Relaxed structures from a DFT study of AlMe2(OiPr) adsorbed on amorphous SiO2 with 4.1 OH per nm²

They can include metastable forms and reference structures, such as a clean host or a free molecule. Learned potentials proposed many of the starting structures, and made any amorphous part.

A slab (AlC5H25O61Si29), relaxed in r2SCAN+rVV10 with the first 34 atoms held:
121
Lattice="12.0481 0 0 -0.1842 12.0409 0 0 0 35" pbc="T T F"
H 6.495 8.504 5
H 1.397 2.37 5.221
H 5.891 4.253 5.189
H 11.44 11.547 5.236
O 0.269 11.591 5.618
O 0.771 2.226 5.933
O 8.161 3.645 6.092
H 10.633 4.226 6.212
Si 6.606 3.958 6.436
Si 6.571 8.685 6.449
Si 0.771 0.764 6.654
O 7.192 10.182 6.744
H 2.94 4.14 6.884
Si 9.444 3.98 7.027
O 5.941 2.668 7.147
O 7.549 7.546 7.092
O 5.076 8.57 7.086
O 2.237 0.405 7.21
O 6.488 5.182 7.481
O 9.145 0.083 7.704
O 11.695 0.874 7.784
O 9.067 5.368 7.81
O 3.884 10.753 7.875
O 9.703 2.679 7.951
Si 7.654 6.183 7.968
Si 7.948 10.878 8
Si 3.326 0.06 8.346
Si 10.2 1.178 8.301
Si 4.285 9.267 8.312
O 8.806 9.659 8.647
O 2.967 8.441 8.835
O 6.863 11.426 9.101
O 5.329 9.28 9.562
O 2.308 11.819 9.685
Si 2.97 4.282 8.339
O 2.826 5.864 8.547
O 4.452 1.182 8.655
Si 5.339 2.534 8.657
O 4.375 3.785 8.966
O 1.811 3.477 9.142
O 7.272 6.456 9.503
Si 2.842 7.041 9.623
O 6.489 2.624 9.808
O 10.331 1.098 9.907
Si 9.192 9.456 10.229
O 11.7 3.289 10.506
O 1.467 6.954 10.477
O 4.194 6.986 10.529
O 10.669 9.949 10.618
O 8.993 3.196 10.725
Si 1.267 3.281 10.66
O 8.991 7.932 10.701
Si 7.095 11.482 10.707
Si 10.413 2.4 10.88
Si 7.646 7.06 10.943
Si 4.995 8.367 10.885
Si 7.574 2.446 10.991
O 7.918 0.869 11.079
O 8.166 10.355 11.098
Si 1.983 0.231 11.154
O 1.842 1.864 11.247
O 6.423 7.984 11.516
O 0.366 11.624 11.484
O 1.696 4.573 11.59
O 5.842 11.293 11.713
Si 1.069 6.089 11.789
O 3.977 9.21 11.781
O 7.865 5.896 12.02
Si 11.341 10.53 11.978
O 11.523 5.878 12.06
O 2.822 11.623 12.231
O 10.644 1.92 12.393
O 7.095 2.8 12.508
O -0.118 9.279 12.797
Si 3.326 10.206 12.865
O 10.264 11.336 12.921
O 1.563 6.988 13.072
Si 5.895 11.247 13.359
Si 10.272 0.807 13.494
Si 11.087 5.791 13.638
Si 8.132 6.132 13.617
O 2.207 9.393 13.64
H 8.004 10.519 13.644
Si 0.892 8.382 13.734
Si 7.317 1.86 13.822
O 6.175 0.725 13.905
O 8.724 1.06 13.912
O 9.557 5.392 13.893
O 8.364 7.707 13.915
O 7.1 10.301 13.902
O 4.519 10.609 13.893
H 7.639 8.344 13.969
O 11.383 7.285 14.233
O 11.928 4.617 14.406
H 0.829 4.744 14.487
O 6.958 5.561 14.545
H 6.927 4.609 14.734
O 11.256 0.987 14.768
H 11.503 1.896 14.969
O 7.163 2.896 15.069
H 9.987 10.144 15.2
O 0.768 8.58 15.444
H 2.137 11.152 15.367
H 3.532 8.99 15.701
H 7.383 2.586 15.949
Al 11.096 7.955 15.905
H 0.451 11.161 15.917
C 9.962 9.528 16.103
C 1.466 10.85 16.167
H 8.919 9.262 16.287
C 1.533 9.362 16.436
C 2.927 8.799 16.585
H 2.891 7.725 16.772
H 10.281 10.166 16.934
H 10.324 5.853 17.132
H 1.765 11.377 17.075
H 0.026 5.942 17.194
C 11.164 6.546 17.254
H 0.977 9.156 17.358
H 3.412 9.276 17.438
H 11.093 6.937 18.273

A slab (AlC5H25O61Si29), relaxed in r2SCAN+rVV10 with the first 34 atoms held:
121
Lattice="12.0481 0 0 -0.1842 12.0409 0 0 0 35" pbc="T T F"
H 6.495 8.504 5
H 1.397 2.37 5.221
H 5.891 4.253 5.189
H 11.44 11.547 5.236
O 0.269 11.591 5.618
O 0.771 2.226 5.933
O 8.161 3.645 6.092
H 10.633 4.226 6.212
Si 6.606 3.958 6.436
Si 6.571 8.685 6.449
Si 0.771 0.764 6.654
O 7.192 10.182 6.744
H 2.94 4.14 6.884
Si 9.444 3.98 7.027
O 5.941 2.668 7.147
O 7.549 7.546 7.092
O 5.076 8.57 7.086
O 2.237 0.405 7.21
O 6.488 5.182 7.481
O 9.145 0.083 7.704
O 11.695 0.874 7.784
O 9.067 5.368 7.81
O 3.884 10.753 7.875
O 9.703 2.679 7.951
Si 7.654 6.183 7.968
Si 7.948 10.878 8
Si 3.326 0.06 8.346
Si 10.2 1.178 8.301
Si 4.285 9.267 8.312
O 8.806 9.659 8.647
O 2.967 8.441 8.835
O 6.863 11.426 9.101
O 5.329 9.28 9.562
O 2.308 11.819 9.685
Si 3.018 4.298 8.331
O 3.017 5.893 8.463
O 4.47 1.163 8.656
Si 5.364 2.511 8.666
O 4.388 3.746 8.991
O 1.807 3.602 9.153
O 7.309 6.431 9.529
Si 2.847 7.023 9.574
O 6.531 2.596 9.804
O 10.345 1.093 9.901
Si 9.201 9.47 10.213
O 1.405 6.793 10.279
O 11.717 3.28 10.522
O 10.677 10.013 10.498
O 4.136 7.037 10.572
Si 1.282 3.321 10.662
O 9.007 7.953 10.712
Si 7.108 11.475 10.707
O 9.031 3.171 10.775
Si 10.449 2.364 10.91
Si 4.963 8.404 10.915
Si 7.61 2.407 11.002
Si 7.66 7.082 10.955
Si 2.01 0.294 11.139
O 7.98 0.838 11.052
O 8.167 10.334 11.104
O 1.945 1.93 11.211
O 0.331 11.805 11.372
O 6.406 7.975 11.513
O 1.651 4.585 11.642
O 5.873 11.306 11.735
Si 1.154 6.143 11.752
Si 11.418 10.599 11.812
O 3.983 9.261 11.863
O 7.959 6.002 12.116
O 2.776 11.639 12.257
O 10.733 1.844 12.401
H 3.853 4.93 12.362
O 11.698 6.186 12.356
O 0.223 9.342 12.355
O 7.107 2.722 12.506
H 5.557 4.563 12.636
O 1.953 7.196 12.716
O 10.341 11.254 12.862
C 4.69 5.088 13.039
Si 3.37 10.293 12.957
H 4.906 6.157 13.063
Si 1.16 8.483 13.369
Si 5.974 11.229 13.386
Si 10.339 0.719 13.493
H 7.996 10.266 13.479
Si 8.382 6.186 13.67
H 4.549 2.485 13.848
O 9.702 7.115 13.768
O 8.822 1.082 13.922
Si 7.392 1.862 13.885
H 2.899 3.093 13.917
Si 11.239 6.597 13.892
O 2.275 9.527 13.873
O 7.114 10.162 13.855
O 4.57 10.692 13.944
O 6.311 0.671 13.969
H 6.968 7.905 14.249
C 3.874 3.137 14.406
C 4.371 4.569 14.427
O 8.731 4.825 14.416
O 0.138 7.812 14.429
O 7.154 6.977 14.481
H 8.13 4.079 14.716
O 11.343 0.747 14.754
H 3.594 5.199 14.878
O 11.387 5.349 14.9
H 4.151 7.681 14.945
H 10.558 4.859 15.003
O 7.253 2.884 15.113
H 6.432 3.558 15.193
H 11.345 1.504 15.343
O 5.546 4.675 15.259
H 3.772 2.745 15.419
C 4.617 7.585 15.931
Al 6.036 6.241 15.959
H 4.981 8.581 16.202
H 3.808 7.356 16.632
H 7.988 5.119 17.21
C 7.316 5.961 17.399
H 7.946 6.84 17.57
H 6.813 5.75 18.347

A slab (AlC5H25O61Si29), relaxed in r2SCAN+rVV10 with the first 34 atoms held:
121
Lattice="12.0481 0 0 -0.1842 12.0409 0 0 0 35" pbc="T T F"
H 6.495 8.504 5
H 1.397 2.37 5.221
H 5.891 4.253 5.189
H 11.44 11.547 5.236
O 0.269 11.591 5.618
O 0.771 2.226 5.933
O 8.161 3.645 6.092
H 10.633 4.226 6.212
Si 6.606 3.958 6.436
Si 6.571 8.685 6.449
Si 0.771 0.764 6.654
O 7.192 10.182 6.744
H 2.94 4.14 6.884
Si 9.444 3.98 7.027
O 5.941 2.668 7.147
O 7.549 7.546 7.092
O 5.076 8.57 7.086
O 2.237 0.405 7.21
O 6.488 5.182 7.481
O 9.145 0.083 7.704
O 11.695 0.874 7.784
O 9.067 5.368 7.81
O 3.884 10.753 7.875
O 9.703 2.679 7.951
Si 7.654 6.183 7.968
Si 7.948 10.878 8
Si 3.326 0.06 8.346
Si 10.2 1.178 8.301
Si 4.285 9.267 8.312
O 8.806 9.659 8.647
O 2.967 8.441 8.835
O 6.863 11.426 9.101
O 5.329 9.28 9.562
O 2.308 11.819 9.685
Si 3.03 4.289 8.323
O 3.035 5.883 8.461
O 4.471 1.163 8.659
Si 5.366 2.509 8.663
O 4.394 3.745 8.996
O 1.821 3.556 9.115
O 7.339 6.413 9.542
Si 2.851 7.019 9.561
O 6.537 2.608 9.791
O 10.359 1.089 9.9
O 1.386 6.786 10.221
Si 9.164 9.483 10.226
O 11.749 3.267 10.514
O 10.631 10.05 10.517
Si 1.313 3.292 10.631
O 4.112 7.038 10.593
O 9.064 3.202 10.678
O 9.013 7.964 10.709
Si 7.088 11.509 10.709
Si 10.46 2.379 10.882
Si 4.973 8.394 10.921
O 7.989 0.867 11.036
Si 7.652 2.445 10.953
Si 7.691 7.061 10.983
Si 1.984 0.272 11.133
O 8.11 10.339 11.111
O 1.961 1.91 11.215
O 0.291 11.819 11.355
O 6.406 7.939 11.504
O 1.718 4.571 11.573
Si 1.148 6.103 11.673
O 5.824 11.426 11.721
Si 11.379 10.621 11.826
O 4.022 9.261 11.896
O 8.036 6.023 12.165
O 11.682 6.048 12.25
O 2.699 11.577 12.259
O 10.671 1.894 12.397
H 3.765 4.432 12.383
O 0.168 9.358 12.385
O 7.226 2.83 12.463
O 1.889 7.168 12.669
O 10.332 11.292 12.891
H 4.957 3.271 12.951
H 5.312 5.004 13.016
Si 3.332 10.257 12.975
C 4.528 4.255 13.136
Si 1.079 8.43 13.352
Si 5.873 11.419 13.376
Si 10.301 0.76 13.486
Si 8.32 6.425 13.742
H 7.959 10.597 13.654
Si 7.408 1.957 13.834
O 6.188 0.894 13.916
O 8.755 1.041 13.889
Si 11.419 6.231 13.865
O 8.254 8.03 13.927
H 7.444 8.553 13.888
O 2.239 9.441 13.868
O 7.045 10.442 13.917
O 4.493 10.815 13.94
H 4.65 7.323 14.007
H 2.215 3.067 14.103
O 9.858 6.066 14.121
O 0.024 7.675 14.345
C 3.904 4.31 14.509
O 0.182 5.035 14.621
H 3.347 5.24 14.64
H 3.619 2.188 14.727
O 7.345 5.584 14.69
O 11.286 0.859 14.762
C 3.039 3.111 14.817
H 7.494 3.936 14.886
O 7.288 2.98 15.074
C 4.89 7.449 15.069
H 11.327 1.692 15.237
H 5.386 8.42 15.17
H 5.552 3.628 15.477
O 4.958 4.407 15.543
H 0.566 5.245 15.474
H 3.934 7.557 15.594
H 2.626 3.168 15.825
Al 5.999 6.005 15.793
C 6.557 5.909 17.657
H 7.039 4.954 17.891
H 7.281 6.692 17.901
H 5.722 6.024 18.355

A slab (AlC5H25O61Si29), relaxed in r2SCAN+rVV10 with the first 34 atoms held:
121
Lattice="12.0481 0 0 -0.1842 12.0409 0 0 0 35" pbc="T T F"
H 6.495 8.504 5
H 1.397 2.37 5.221
H 5.891 4.253 5.189
H 11.44 11.547 5.236
O 0.269 11.591 5.618
O 0.771 2.226 5.933
O 8.161 3.645 6.092
H 10.633 4.226 6.212
Si 6.606 3.958 6.436
Si 6.571 8.685 6.449
Si 0.771 0.764 6.654
O 7.192 10.182 6.744
H 2.94 4.14 6.884
Si 9.444 3.98 7.027
O 5.941 2.668 7.147
O 7.549 7.546 7.092
O 5.076 8.57 7.086
O 2.237 0.405 7.21
O 6.488 5.182 7.481
O 9.145 0.083 7.704
O 11.695 0.874 7.784
O 9.067 5.368 7.81
O 3.884 10.753 7.875
O 9.703 2.679 7.951
Si 7.654 6.183 7.968
Si 7.948 10.878 8
Si 3.326 0.06 8.346
Si 10.2 1.178 8.301
Si 4.285 9.267 8.312
O 8.806 9.659 8.647
O 2.967 8.441 8.835
O 6.863 11.426 9.101
O 5.329 9.28 9.562
O 2.308 11.819 9.685
Si 2.951 4.291 8.348
O 3.005 5.886 8.5
Si 5.33 2.521 8.636
O 4.476 1.151 8.656
O 4.312 3.709 8.996
O 1.72 3.609 9.182
O 7.375 6.438 9.545
Si 2.885 7.029 9.61
O 6.565 2.677 9.662
O 10.302 1.091 9.909
Si 9.319 9.504 10.175
O 10.887 9.83 10.331
O 1.493 6.743 10.389
O 4.181 7.069 10.598
O 11.691 3.178 10.736
Si 1.262 3.27 10.71
O 9.043 8.026 10.738
Si 7.215 11.538 10.699
O 9.002 3.221 10.823
Si 7.522 2.537 10.942
Si 5.022 8.431 10.93
Si 10.353 2.302 10.991
Si 7.72 7.119 10.966
O 8.452 10.561 11.039
Si 2.011 0.253 11.146
O 7.878 0.975 11.085
O 1.935 1.879 11.226
O 0.349 11.707 11.407
O 6.479 8.042 11.48
O 1.718 4.487 11.706
Si 11.731 10.25 11.652
Si 1.288 6.053 11.848
O 6.025 11.25 11.755
O 0.854 9.146 11.903
O 4.105 9.302 11.924
O 8.021 6.105 12.182
O 6.755 2.998 12.285
O 2.821 11.66 12.257
O 11.828 6.133 12.448
O 10.405 1.657 12.475
O 2.16 7.013 12.856
Si 3.512 10.377 12.978
H 9.981 11.213 13.036
Si 1.454 8.437 13.25
C 10.659 10.371 13.157
H 10.103 9.457 13.361
Si 6.141 11.384 13.393
Si 8.289 6.549 13.742
Si 6.983 2.422 13.794
O 9.807 7.145 13.79
O 6.632 0.853 13.866
Si 11.356 6.728 13.914
O 2.456 9.53 13.893
O 7.277 10.364 13.892
O 4.677 10.944 13.932
Si 10.055 1.999 14.022
H 7.224 8.552 13.985
H 11.397 10.539 13.958
O 8.574 2.647 14.134
O 0.206 8.066 14.219
O 7.251 7.632 14.306
H 11.993 3.03 14.441
O 11.051 3.207 14.519
H 8.561 4.445 14.524
O 8.107 5.276 14.726
H 7.829 10.494 14.725
O 10.213 0.724 14.938
O 6.08 3.202 14.866
H 6.353 4.112 15.039
H 11.248 4.845 15.093
O 11.64 5.733 15.141
Al 10.289 11.249 15.661
O 8.803 10.441 15.929
H 0.736 11.442 16.126
H 9.656 7.944 16.287
H 0.185 9.794 16.422
H 7.434 9.046 16.483
C -0.086 10.846 16.533
C 8.32 9.515 16.922
C 9.346 8.437 17.209
H -0.134 11.058 17.605
H 10.229 8.855 17.699
H 8.921 7.679 17.868
H 7.197 11.066 17.919
C 7.923 10.289 18.163
H 8.8 10.761 18.615
H 7.479 9.622 18.905

A slab (AlC5H25O61Si29), relaxed in r2SCAN+rVV10 with the first 34 atoms held:
121
Lattice="12.0481 0 0 -0.1842 12.0409 0 0 0 35" pbc="T T F"
H 6.495 8.504 5
H 1.397 2.37 5.221
H 5.891 4.253 5.189
H 11.44 11.547 5.236
O 0.269 11.591 5.618
O 0.771 2.226 5.933
O 8.161 3.645 6.092
H 10.633 4.226 6.212
Si 6.606 3.958 6.436
Si 6.571 8.685 6.449
Si 0.771 0.764 6.654
O 7.192 10.182 6.744
H 2.94 4.14 6.884
Si 9.444 3.98 7.027
O 5.941 2.668 7.147
O 7.549 7.546 7.092
O 5.076 8.57 7.086
O 2.237 0.405 7.21
O 6.488 5.182 7.481
O 9.145 0.083 7.704
O 11.695 0.874 7.784
O 9.067 5.368 7.81
O 3.884 10.753 7.875
O 9.703 2.679 7.951
Si 7.654 6.183 7.968
Si 7.948 10.878 8
Si 3.326 0.06 8.346
Si 10.2 1.178 8.301
Si 4.285 9.267 8.312
O 8.806 9.659 8.647
O 2.967 8.441 8.835
O 6.863 11.426 9.101
O 5.329 9.28 9.562
O 2.308 11.819 9.685
Si 2.951 4.293 8.348
O 3.002 5.887 8.502
Si 5.329 2.522 8.636
O 4.474 1.152 8.656
O 4.312 3.711 8.995
O 1.721 3.612 9.184
O 7.373 6.438 9.543
Si 2.882 7.03 9.613
O 6.562 2.678 9.664
O 10.302 1.092 9.909
Si 9.32 9.504 10.175
O 10.888 9.832 10.336
O 1.492 6.745 10.396
O 4.18 7.07 10.6
O 11.69 3.181 10.732
Si 1.261 3.273 10.711
O 9.045 8.026 10.735
Si 7.217 11.537 10.699
O 8.999 3.222 10.819
Si 7.521 2.537 10.943
Si 5.023 8.431 10.93
Si 10.352 2.305 10.986
Si 7.722 7.118 10.963
O 8.456 10.563 11.039
Si 2.015 0.255 11.147
O 7.877 0.975 11.083
O 1.935 1.881 11.226
O 0.353 11.709 11.41
O 6.481 8.04 11.477
O 1.712 4.489 11.711
Si 11.733 10.254 11.654
O 6.034 11.242 11.761
Si 1.285 6.056 11.856
O 0.853 9.148 11.906
O 4.107 9.303 11.925
O 8.028 6.099 12.173
O 6.756 2.993 12.289
O 2.828 11.662 12.257
O 10.405 1.659 12.469
O 11.827 6.137 12.463
O 2.159 7.016 12.862
Si 3.517 10.379 12.979
H 9.993 11.23 13.04
C 10.666 10.385 13.167
Si 1.455 8.442 13.253
H 10.111 9.473 13.382
Si 6.151 11.375 13.4
Si 8.288 6.547 13.733
Si 6.986 2.416 13.797
O 9.801 7.155 13.79
O 6.641 0.845 13.87
Si 11.35 6.742 13.925
O 2.458 9.535 13.894
O 7.288 10.356 13.898
O 4.683 10.94 13.935
Si 10.065 2.016 14.014
H 7.225 8.547 13.98
H 11.42 10.557 13.954
O 8.576 2.645 14.137
O 0.204 8.079 14.223
O 7.233 7.621 14.283
H 11.988 3.1 14.362
O 11.046 3.245 14.486
H 8.564 4.444 14.52
O 8.109 5.275 14.718
H 7.806 10.451 14.758
O 10.25 0.749 14.936
O 6.081 3.193 14.87
H 6.349 4.104 15.043
H 11.236 4.871 15.122
O 11.634 5.756 15.16
Al 10.307 11.256 15.623
O 8.827 10.44 15.939
H 0.718 11.491 16.255
H 8.752 7.752 16.387
H 6.582 9.034 16.43
H 0.215 9.808 16.381
C -0.104 10.838 16.557
H 10.225 8.453 17.085
C 9.141 8.375 17.192
C 6.97 9.653 17.241
C 8.481 9.74 17.157
H 6.521 10.646 17.179
H 11.82 10.956 17.637
H 8.85 10.342 17.998
H 8.93 7.88 18.142
H 6.672 9.2 18.187

A slab (H12O60Si29), relaxed in r2SCAN+rVV10 with the first 34 atoms held:
101
Lattice="12.0481 0 0 -0.1842 12.0409 0 0 0 28" pbc="T T F"
H 6.495 8.504 5
H 1.397 2.37 5.221
H 5.891 4.253 5.189
H 11.44 11.547 5.236
O 0.269 11.591 5.618
O 0.771 2.226 5.933
O 8.161 3.645 6.092
H 10.633 4.226 6.212
Si 6.606 3.958 6.436
Si 6.571 8.685 6.449
Si 0.771 0.764 6.654
O 7.192 10.182 6.744
H 2.94 4.14 6.884
Si 9.444 3.98 7.027
O 5.941 2.668 7.147
O 7.549 7.546 7.092
O 5.076 8.57 7.086
O 2.237 0.405 7.21
O 6.488 5.182 7.481
O 9.145 0.083 7.704
O 11.695 0.874 7.784
O 9.067 5.368 7.81
O 3.884 10.753 7.875
O 9.703 2.679 7.951
Si 7.654 6.183 7.968
Si 7.948 10.878 8
Si 3.326 0.06 8.346
Si 10.2 1.178 8.301
Si 4.285 9.267 8.312
O 8.806 9.659 8.647
O 2.967 8.441 8.835
O 6.863 11.426 9.101
O 5.329 9.28 9.562
O 2.308 11.819 9.685
Si 3.023 4.287 8.323
O 3.025 5.883 8.445
O 4.471 1.163 8.66
Si 5.363 2.513 8.662
O 4.391 3.748 8.991
O 1.821 3.552 9.127
O 7.339 6.413 9.54
Si 2.857 7.013 9.554
O 6.537 2.619 9.788
O 10.35 1.099 9.903
O 1.402 6.773 10.231
Si 9.173 9.486 10.224
O 11.757 3.269 10.537
O 10.643 10.044 10.52
Si 1.326 3.287 10.649
O 4.131 7.024 10.57
O 9.053 3.2 10.716
O 9.018 7.967 10.697
Si 7.086 11.507 10.708
Si 10.46 2.384 10.891
Si 4.98 8.381 10.913
Si 7.629 2.456 10.969
Si 7.699 7.062 10.976
Si 1.989 0.26 11.139
O 7.958 0.876 11.057
O 8.128 10.353 11.11
O 1.961 1.895 11.221
O 0.301 11.799 11.374
O 6.416 7.94 11.499
O 1.761 4.556 11.59
Si 1.178 6.082 11.682
O 5.823 11.388 11.717
Si 11.385 10.602 11.838
O 4.017 9.23 11.893
O 8.063 6.022 12.148
O 11.712 6.029 12.262
O 2.712 11.556 12.258
O 10.676 1.882 12.401
O 0.162 9.335 12.403
O 7.163 2.835 12.478
O 1.91 7.152 12.678
O 10.333 11.275 12.901
Si 3.333 10.231 12.969
Si 1.084 8.403 13.358
Si 5.877 11.375 13.37
Si 10.3 0.747 13.482
H 7.965 10.549 13.561
Si 8.35 6.451 13.716
Si 7.388 1.917 13.804
O 6.179 0.852 13.913
O 8.742 1.018 13.862
Si 11.43 6.189 13.881
O 8.341 8.057 13.862
H 7.531 8.575 13.939
O 2.245 9.418 13.872
O 7.074 10.426 13.908
O 4.508 10.756 13.941
O 9.865 6.016 14.11
O 0.045 7.631 14.355
O 0.1 4.986 14.71
O 7.276 5.771 14.696
O 11.258 0.879 14.775
H 7.232 4.806 14.77
O 7.352 2.991 15.025
H 11.474 1.765 15.076
H 0.972 5.164 15.067
H 7.5 2.676 15.919

The free adsorbate (AlC5H13O), relaxed in r2SCAN+rVV10:
20
AlC5H13O
Al -1.193 -0.814 0.132
C -2.443 0.616 0.573
H -2.926 0.993 -0.335
H -1.965 1.473 1.052
H -3.248 0.272 1.227
C -1.706 -2.661 -0.169
H -2.531 -2.743 -0.882
H -2.057 -3.13 0.756
H -0.876 -3.261 -0.545
C 1.304 1.433 -1.224
C 1.202 0.736 0.123
C 2.569 0.399 0.69
O 0.461 -0.463 -0.017
H 1.883 2.356 -1.146
H 0.312 1.683 -1.605
H 1.794 0.774 -1.945
H 0.686 1.41 0.825
H 3.166 1.301 0.834
H 2.469 -0.109 1.65
H 3.099 -0.266 0.005
